Relaxed point defects in SSeCa2 (R-3m)

Each is one defect in a periodic cell, named by the atoms that it adds and removes. Nearby atoms may have rearranged, and its site needn't be the most stable one. Unless it was free, the lattice is the bulk crystal's, which may come from another functional.

P in place of one S atom (Ca24PS11Se12, charge +1, atomic moments summing to 1 μB), relaxed in r2SCAN+rVV10:
48
Lattice="-8.1854 2.3629 -6.6898 -2.0464 -8.2703 -6.6898 -10.2318 1.1815 6.6898" pbc="T T T"
Se -10.234 -3.553 -10.066
Ca -10.23 -5.907 -8.314
Ca -6.148 -5.905 -8.299
Ca -12.289 -2.376 -8.301
Ca -8.185 -2.372 -8.3
S -16.36 -4.734 -6.68
S -12.275 -4.733 -6.691
S -8.203 -4.735 -6.689
S -4.115 -4.69 -6.691
S -10.231 -1.193 -6.703
S -6.119 -1.221 -6.691
Ca -8.205 -7.088 -5.077
Ca -4.18 -7.011 -5.068
Ca -10.241 -3.562 -5.077
Ca -6.164 -3.561 -5.086
Ca -14.31 -3.543 -5.082
Ca -8.158 -0.116 -5.066
Ca -12.272 0.003 -5.108
Ca -18.325 -3.494 -5.029
Se -4.122 -2.383 -3.364
Se -12.27 -2.331 -3.364
Se -14.293 1.171 -3.365
Se -10.201 1.196 -3.41
Se -6.148 1.184 -3.376
Se -14.318 -5.911 -3.317
Se -10.264 -5.925 -3.282
Se -6.171 -5.9 -3.329
Se -8.195 -2.397 -3.329
Se -16.341 -2.348 -3.329
Ca -2.141 -1.233 -1.663
Ca -8.192 -4.733 -1.586
Ca -12.307 -4.611 -1.628
Ca -14.301 -1.169 -1.606
Ca -10.225 -1.167 -1.615
Ca -6.153 -1.185 -1.613
Ca -16.286 2.282 -1.625
Ca -12.26 2.361 -1.617
S -10.233 -3.537 0.008
S -6.141 -3.545 -0.001
S -12.263 0.009 -0.004
S -8.189 0.003 -0.002
S -4.105 0.004 -0.012
P -0.001 0 -0.002
Ca -12.278 -2.356 1.605
Ca -8.178 -2.353 1.61
Ca -14.318 1.175 1.607
Ca -10.235 1.178 1.621
Se -10.234 -1.173 3.374

P in place of one S atom (Ca24PS11Se12, charge +3), loosely relaxed in r2SCAN+rVV10:
48
Lattice="-8.1854 2.3629 -6.6898 -2.0464 -8.2703 -6.6898 -10.2318 1.1815 6.6898" pbc="T T T"
Se -10.115 -3.476 -9.999
Ca -6.062 -5.872 -8.355
Ca -10.149 -5.878 -8.326
Ca -8.098 -2.38 -8.304
Ca -12.296 -2.392 -8.243
S -12.268 -4.784 -6.739
S -8.126 -4.787 -6.712
S -16.419 -4.742 -6.667
S -10.213 -1.343 -6.73
P -9.795 2.038 -5.902
Ca -12.25 -0.133 -5.154
Ca -14.289 -3.586 -5.084
Ca -10.231 -3.633 -5.104
Ca -6.21 -3.477 -5.134
Ca -8.144 -0.254 -5.106
Ca -8.226 -7.037 -5.036
Ca -18.286 -3.477 -4.955
Ca -4.193 -6.316 -4.762
Se -10.148 1.375 -3.688
Se -12.226 -2.359 -3.375
Se -4.14 -2.444 -3.412
Se -16.276 -2.338 -3.351
Se -6.136 1.149 -3.384
Se -14.197 1.189 -3.45
Se -14.273 -5.987 -3.289
Se -10.281 -5.936 -3.27
Se -8.234 -2.413 -3.33
Se -6.327 -5.798 -3.229
Ca -2.075 -1.46 -1.817
Ca -12.316 -4.609 -1.663
Ca -6.183 -1.265 -1.689
Ca -14.25 -1.111 -1.663
Ca -16.188 2.272 -1.746
Ca -10.208 -1.233 -1.596
Ca -12.301 2.433 -1.614
Ca -8.276 -4.717 -1.525
S -14.31 -3.39 -0.071
S -8.128 0.006 -0.066
S -12.203 0.056 -0.073
S -10.276 -3.569 0.028
S -6.133 -3.551 -0.011
S -16.333 0.052 -0.044
S -3.653 -0.024 0.09
Ca -8.125 -2.357 1.576
Ca -12.21 -2.279 1.575
Ca -14.288 1.178 1.608
Ca -10.194 1.175 1.595
Se -10.132 -1.189 3.339

P in place of one S atom (Ca50PS24Se25, charge -1), relaxed in r2SCAN+rVV10:
100
Lattice="-10.2318 -5.9073 6.6898 0 11.8147 6.6898 -10.2318 5.9073 -6.6898" pbc="T T T"
Se -12.294 4.717 -3.314
Se -8.169 4.716 -3.313
Se -10.233 8.29 -3.313
Ca -16.385 2.355 -1.61
Ca -12.282 2.362 -1.617
Ca -8.182 2.361 -1.616
Ca -4.079 2.355 -1.609
Ca -14.327 5.905 -1.617
Ca -10.232 5.907 -1.625
Ca -6.137 5.906 -1.616
Ca -12.278 9.455 -1.616
Ca -8.186 9.455 -1.616
Ca -10.232 13.012 -1.609
S -16.338 0.001 -0.001
S -12.276 0 0
S -8.188 0 0
S -4.126 -0.001 0
P 0 0 0
S -14.326 3.543 0.006
S -10.232 3.54 0.003
S -6.138 3.544 0.005
S -2.064 3.574 0
S -12.283 7.091 0.003
S -8.182 7.091 0.003
S -4.094 7.091 0
S -10.232 10.635 0.005
S -6.138 10.632 0
S -8.169 14.148 0
Ca -18.458 1.158 1.587
Ca -14.333 1.179 1.614
Ca -10.232 1.175 1.615
Ca -6.131 1.18 1.614
Ca -2.006 1.159 1.586
Ca -16.378 4.72 1.614
Ca -12.278 4.726 1.606
Ca -8.186 4.726 1.606
Ca -4.087 4.72 1.614
Ca -14.33 8.273 1.615
Ca -10.232 8.27 1.606
Ca -6.134 8.274 1.615
Ca -12.276 11.823 1.614
Ca -8.188 11.822 1.614
Ca -10.231 15.406 1.587
Se -14.326 -1.184 3.345
Se -10.233 -1.186 3.343
Se -6.139 -1.183 3.345
Se -16.375 2.361 3.346
Se -12.277 2.366 3.345
Se -8.188 2.366 3.345
Se -4.089 2.361 3.347
Se -18.42 5.908 3.345
Se -14.321 5.907 3.345
Se -10.232 5.908 3.345
Se -6.143 5.908 3.345
Se -2.044 5.907 3.345
Se -12.277 9.449 3.345
Se -8.188 9.448 3.345
Se -16.375 9.454 3.343
Se -4.089 9.454 3.344
Se -14.326 12.997 3.345
Se -10.232 13.001 3.346
Se -6.138 12.999 3.344
Ca -10.233 -3.591 5.103
Ca -12.277 -0.008 5.076
Ca -8.188 -0.009 5.076
Ca -14.33 3.541 5.075
Ca -10.232 3.545 5.083
Ca -6.134 3.541 5.075
Ca -16.377 7.095 5.076
Ca -12.278 7.089 5.084
Ca -8.186 7.089 5.083
Ca -4.087 7.095 5.076
Ca -14.333 10.635 5.076
Ca -10.232 10.64 5.075
Ca -6.131 10.636 5.075
Ca -18.458 10.656 5.104
Ca -2.006 10.657 5.103
S -8.169 -2.335 6.689
S -10.233 1.18 6.685
S -6.138 1.183 6.69
S -12.283 4.724 6.687
S -8.182 4.724 6.687
S -4.095 4.724 6.69
S -2.064 8.242 6.69
S -14.327 8.271 6.685
S -10.232 8.275 6.687
S -6.138 8.271 6.684
Ca -10.232 -1.197 8.298
Ca -12.278 2.36 8.306
Ca -8.186 2.359 8.306
Ca -14.328 5.909 8.306
Ca -10.232 5.908 8.315
Ca -6.137 5.91 8.307
Ca -16.385 9.46 8.298
Ca -12.282 9.453 8.306
Ca -8.182 9.453 8.307
Ca -4.08 9.459 8.3
Se -10.232 3.525 10.003
Se -12.295 7.099 10.003
Se -8.17 7.098 10.004

P in place of one S atom (Ca50PS24Se25, atomic moments summing to 0.5 μB), relaxed in r2SCAN+rVV10:
100
Lattice="-10.2318 -5.9073 6.6898 0 11.8147 6.6898 -10.2318 5.9073 -6.6898" pbc="T T T"
Se -12.275 4.729 -3.372
Se -8.192 4.73 -3.374
Se -10.233 8.258 -3.378
Ca -16.366 2.365 -1.613
Ca -12.278 2.362 -1.622
Ca -8.187 2.363 -1.623
Ca -4.098 2.366 -1.614
Ca -14.325 5.908 -1.622
Ca -10.233 5.906 -1.636
Ca -6.139 5.907 -1.622
Ca -12.279 9.45 -1.623
Ca -8.186 9.451 -1.623
Ca -10.232 12.991 -1.612
S -16.322 0 0
S -12.269 0 0
S -8.195 0 -0.001
S -4.142 0 0
P 0 0 0
S -14.317 3.549 -0.007
S -10.233 3.546 -0.013
S -6.147 3.548 -0.005
S -2.07 3.583 0
S -12.276 7.087 -0.013
S -8.189 7.087 -0.013
S -4.098 7.098 0
S -10.233 10.624 -0.006
S -6.135 10.625 0
S -8.162 14.139 0
Ca -18.354 1.215 1.593
Ca -14.306 1.186 1.613
Ca -10.231 1.191 1.607
Ca -6.158 1.184 1.614
Ca -2.11 1.213 1.594
Ca -16.358 4.739 1.614
Ca -12.275 4.728 1.604
Ca -8.19 4.728 1.604
Ca -4.104 4.739 1.613
Ca -14.316 8.267 1.607
Ca -10.233 8.266 1.605
Ca -6.148 8.266 1.608
Ca -12.285 11.798 1.614
Ca -8.18 11.799 1.614
Ca -10.233 15.291 1.595
Se -14.323 -1.178 3.344
Se -10.231 -1.161 3.343
Se -6.14 -1.18 3.345
Se -16.354 2.372 3.347
Se -12.272 2.372 3.345
Se -8.191 2.373 3.345
Se -4.111 2.372 3.346
Se -18.415 5.907 3.344
Se -14.313 5.909 3.345
Se -10.232 5.908 3.345
Se -6.151 5.906 3.345
Se -2.049 5.907 3.346
Se -16.353 9.443 3.344
Se -12.273 9.442 3.345
Se -8.193 9.443 3.345
Se -4.11 9.443 3.343
Se -14.324 12.995 3.345
Se -10.233 12.976 3.347
Se -6.141 12.993 3.346
Ca -10.231 -3.476 5.095
Ca -12.284 0.016 5.076
Ca -8.179 0.017 5.076
Ca -14.316 3.549 5.082
Ca -10.231 3.549 5.085
Ca -6.148 3.548 5.082
Ca -16.36 7.076 5.077
Ca -12.274 7.087 5.086
Ca -8.189 7.087 5.085
Ca -4.106 7.076 5.076
Ca -18.354 10.601 5.096
Ca -14.306 10.631 5.076
Ca -10.233 10.625 5.083
Ca -6.158 10.629 5.077
Ca -2.11 10.6 5.097
S -8.161 -2.322 6.689
S -10.231 1.191 6.696
S -6.134 1.19 6.691
S -12.276 4.728 6.703
S -8.188 4.728 6.703
S -4.098 4.718 6.689
S -2.071 8.23 6.69
S -14.317 8.267 6.695
S -10.232 8.269 6.703
S -6.147 8.266 6.697
Ca -10.232 -1.176 8.302
Ca -12.278 2.364 8.313
Ca -8.185 2.365 8.313
Ca -14.325 5.908 8.311
Ca -10.231 5.909 8.326
Ca -6.139 5.907 8.312
Ca -16.366 9.449 8.304
Ca -4.098 9.449 8.303
Ca -12.278 9.452 8.312
Ca -8.186 9.452 8.312
Se -10.232 3.556 10.068
Se -12.272 7.084 10.063
Se -8.189 7.085 10.062

P in place of one S atom (Ca50PS24Se25, charge +2, atomic moments summing to 0.5 μB), relaxed in r2SCAN+rVV10:
100
Lattice="-10.2318 -5.9073 6.6898 0 11.8147 6.6898 -10.2318 5.9073 -6.6898" pbc="T T T"
Se -8.243 4.736 -3.407
Se -12.264 4.772 -3.345
Se -10.16 8.345 -3.255
Ca -16.393 2.365 -1.607
Ca -12.29 2.37 -1.593
Ca -8.185 2.364 -1.61
Ca -4.019 2.417 -1.625
Ca -14.342 5.902 -1.593
Ca -10.237 5.904 -1.596
Ca -6.155 5.888 -1.625
Ca -8.153 9.486 -1.564
Ca -10.219 12.944 -1.618
Ca -12.296 9.501 -1.537
S -16.472 0 0.006
S -12.298 0 0.007
S -8.125 0 0.006
S -3.216 0.001 0.005
P -1.039 0.002 0.003
S -14.348 3.539 -0.005
S -10.235 3.539 -0.005
S -6.119 3.5 0.002
S -2.062 3.63 0.039
S -12.296 7.09 -0.012
S -8.207 7.064 -0.018
S -4.129 7.089 -0.024
S -10.23 10.634 0.03
S -6.148 10.657 0.019
S -12.293 14.093 -0.029
S -8.224 14.208 0.005
Ca -14.336 1.185 1.61
Ca -10.258 1.197 1.607
Ca -16.367 4.728 1.623
Ca -12.295 4.728 1.613
Ca -8.219 4.728 1.619
Ca -4.141 4.781 1.624
Ca -6.214 8.232 1.562
Ca -14.325 8.251 1.616
Ca -10.269 8.251 1.611
Ca -12.297 11.78 1.641
Ca -8.191 11.819 1.63
Ca -18.351 1.273 1.724
Ca -6.257 1.269 1.728
Ca -10.297 15.234 1.651
Ca -2.094 1.544 1.994
Se -14.335 -1.184 3.334
Se -10.244 -1.159 3.327
Se -6.107 -1.168 3.295
Se -12.298 2.374 3.337
Se -16.355 9.442 3.33
Se -8.242 9.436 3.324
Se -4.222 9.372 3.256
Se -16.353 2.372 3.373
Se -8.243 2.378 3.379
Se -4.223 2.442 3.446
Se -18.397 5.907 3.351
Se -14.333 5.906 3.352
Se -10.257 5.907 3.352
Se -6.192 5.907 3.35
Se -2.065 5.906 3.351
Se -12.299 9.441 3.366
Se -14.336 12.999 3.369
Se -10.243 12.975 3.376
Se -6.105 12.982 3.407
Ca -2.093 10.27 4.707
Ca -10.299 -3.418 5.049
Ca -18.353 10.542 4.979
Ca -6.256 10.545 4.974
Ca -12.298 0.036 5.06
Ca -8.192 -0.005 5.074
Ca -14.325 3.562 5.087
Ca -10.27 3.562 5.091
Ca -6.216 3.583 5.141
Ca -4.141 7.031 5.078
Ca -16.366 7.087 5.079
Ca -12.295 7.086 5.091
Ca -8.219 7.086 5.083
Ca -14.337 10.63 5.092
Ca -10.258 10.618 5.096
S -8.227 -2.394 6.696
S -10.231 1.18 6.671
S -6.148 1.158 6.683
S -12.296 4.722 6.715
S -4.129 4.725 6.727
S -8.21 4.75 6.721
S -14.348 8.276 6.708
S -10.235 8.274 6.708
S -6.12 8.314 6.7
Ca -12.296 2.312 8.239
Ca -10.22 -1.13 8.319
Ca -8.154 2.328 8.265
Ca -14.342 5.912 8.294
Ca -10.239 5.91 8.298
Ca -6.158 5.926 8.328
Ca -12.289 9.445 8.296
Ca -4.018 9.398 8.327
Ca -16.391 9.45 8.31
Ca -8.187 9.451 8.312
Se -10.16 3.47 9.955
Se -12.264 7.043 10.047
Se -8.246 7.079 10.109
